Relaxed surfaces of BaNiAs2 (Cmcm)

Miller indices refer to the conventional cell with roughly a = 4.7 Å, b = 17.0 Å, c = 4.4 Å. A slab's termination, or an adsorbate's site, needn't be the most stable one. Unless it was free, the lattice is the bulk crystal's, which may come from another functional.

A (131) slab (16 As, 8 Ba and 8 Ni atoms), relaxed in r2SCAN with the first 14 atoms held:
32
Lattice="6.4342 0 0 1.4082 9.6596 0 0 0 25.9557" pbc="T T F"
As 4.122 6.708 11.268
Ba 5.797 3.729 11.407
As 1.038 0.829 11.591
As 4.255 0.809 11.58
Ba 7.339 7.568 11.763
As 2.58 4.589 11.902
Ni 4.122 8.821 12.485
Ni 5.93 0.872 13.471
As 1.038 5.103 14.053
Ba 2.713 2.125 14.192
As 2.58 8.864 14.365
As 5.797 8.884 14.376
Ba 4.255 5.963 14.549
As 5.93 2.985 14.688
Ba 2.477 5.164 8.532
Ni 5.784 4.036 8.585
As 7.231 8.193 8.554
As 4.273 2.305 8.816
Ba 4.027 9.18 8.805
As 0.864 2.289 8.858
As 5.651 6.301 8.866
Ni 5.818 0.659 9.738
Ni 2.613 2.42 10.648
Ni 7.439 7.273 15.308
Ni 4.235 9.033 16.217
As 4.401 3.392 17.089
As 2.754 7.403 17.098
As 5.779 7.388 17.14
Ba 6.025 0.513 17.15
As 2.821 1.5 17.402
Ba 1.141 4.529 17.424
Ni 4.268 5.657 17.371

A (131) slab with H added as an adsorbate (16 As, 8 Ba, 1 H and 8 Ni atoms), relaxed in r2SCAN with the first 16 atoms held:
33
Lattice="6.4342 0 0 1.4082 9.6596 0 0 0 25.9557" pbc="T T F"
Ni 5.784 4.036 7.335
Ba 2.477 5.164 7.282
As 7.231 8.193 7.304
As 0.864 2.289 7.608
As 4.273 2.305 7.566
As 5.651 6.301 7.616
Ba 4.027 9.18 7.555
Ni 5.818 0.659 8.488
Ni 2.613 2.42 9.398
As 4.122 6.708 10.018
Ba 5.797 3.729 10.157
As 1.038 0.829 10.341
As 4.255 0.809 10.33
Ba 7.339 7.568 10.513
As 2.58 4.589 10.652
Ni 4.122 8.821 11.235
Ni 5.899 0.932 12.265
Ba 2.665 2.194 12.94
As 0.879 5.101 13.059
As 5.774 8.945 13.118
Ba 4.154 5.986 13.204
As 2.489 8.909 13.173
As 5.878 3.012 13.539
Ni 7.327 7.307 14.104
Ni 4.211 9.12 14.966
As 4.367 3.493 15.725
As 5.622 7.379 15.844
As 2.724 7.508 15.789
Ba 5.98 0.555 15.953
As 2.825 1.572 16.148
Ba 1.107 4.628 16.332
Ni 4.117 5.703 16.387
H 3.329 5.232 17.589

A (131) slab with H added as an adsorbate (16 As, 8 Ba, 1 H and 8 Ni atoms), relaxed in r2SCAN with the first 16 atoms held:
33
Lattice="6.4342 0 0 1.4082 9.6596 0 0 0 25.9557" pbc="T T F"
Ni 5.784 4.036 7.335
Ba 2.477 5.164 7.282
As 7.231 8.193 7.304
As 0.864 2.289 7.608
As 4.273 2.305 7.566
As 5.651 6.301 7.616
Ba 4.027 9.18 7.555
Ni 5.818 0.659 8.488
Ni 2.613 2.42 9.398
As 4.122 6.708 10.018
Ba 5.797 3.729 10.157
As 1.038 0.829 10.341
As 4.255 0.809 10.33
Ba 7.339 7.568 10.513
As 2.58 4.589 10.652
Ni 4.122 8.821 11.235
Ni 5.921 0.878 12.284
As 1.113 5.153 12.867
Ba 2.727 2.144 12.966
As 2.567 8.874 13.109
As 5.813 8.864 13.111
Ba 4.328 5.931 13.157
As 5.925 2.93 13.566
Ni 7.471 7.252 14.055
Ni 4.217 8.948 14.898
As 4.567 3.424 15.729
As 2.772 7.355 15.822
Ba 6.001 0.442 15.888
As 5.799 7.364 15.885
Ni 4.312 5.645 16.013
As 2.771 1.336 16.156
Ba 1.205 4.547 16.204
H 3.458 1.039 17.486

A (131) slab (16 As, 8 Ba and 8 Ni atoms), relaxed in r2SCAN with the first 16 atoms held:
32
Lattice="6.4342 0 0 1.4082 9.6596 0 0 0 25.9557" pbc="T T F"
Ni 5.784 4.036 7.335
Ba 2.477 5.164 7.282
As 7.231 8.193 7.304
As 0.864 2.289 7.608
As 4.273 2.305 7.566
As 5.651 6.301 7.616
Ba 4.027 9.18 7.555
Ni 5.818 0.659 8.488
Ni 2.613 2.42 9.398
As 4.122 6.708 10.018
Ba 5.797 3.729 10.157
As 1.038 0.829 10.341
As 4.255 0.809 10.33
Ba 7.339 7.568 10.513
As 2.58 4.589 10.652
Ni 4.122 8.821 11.235
Ni 5.936 0.908 12.293
As 1.03 5.114 12.937
Ba 2.716 2.164 12.953
As 5.826 8.904 13.131
Ba 4.279 5.955 13.165
As 2.566 8.885 13.156
As 5.915 2.968 13.511
Ni 7.44 7.278 14.072
Ni 4.258 9.042 14.965
As 4.454 3.382 15.801
As 2.795 7.388 15.806
Ba 6.051 0.494 15.945
As 5.782 7.379 15.867
Ni 4.297 5.64 16.045
As 2.858 1.49 16.156
Ba 1.187 4.537 16.216
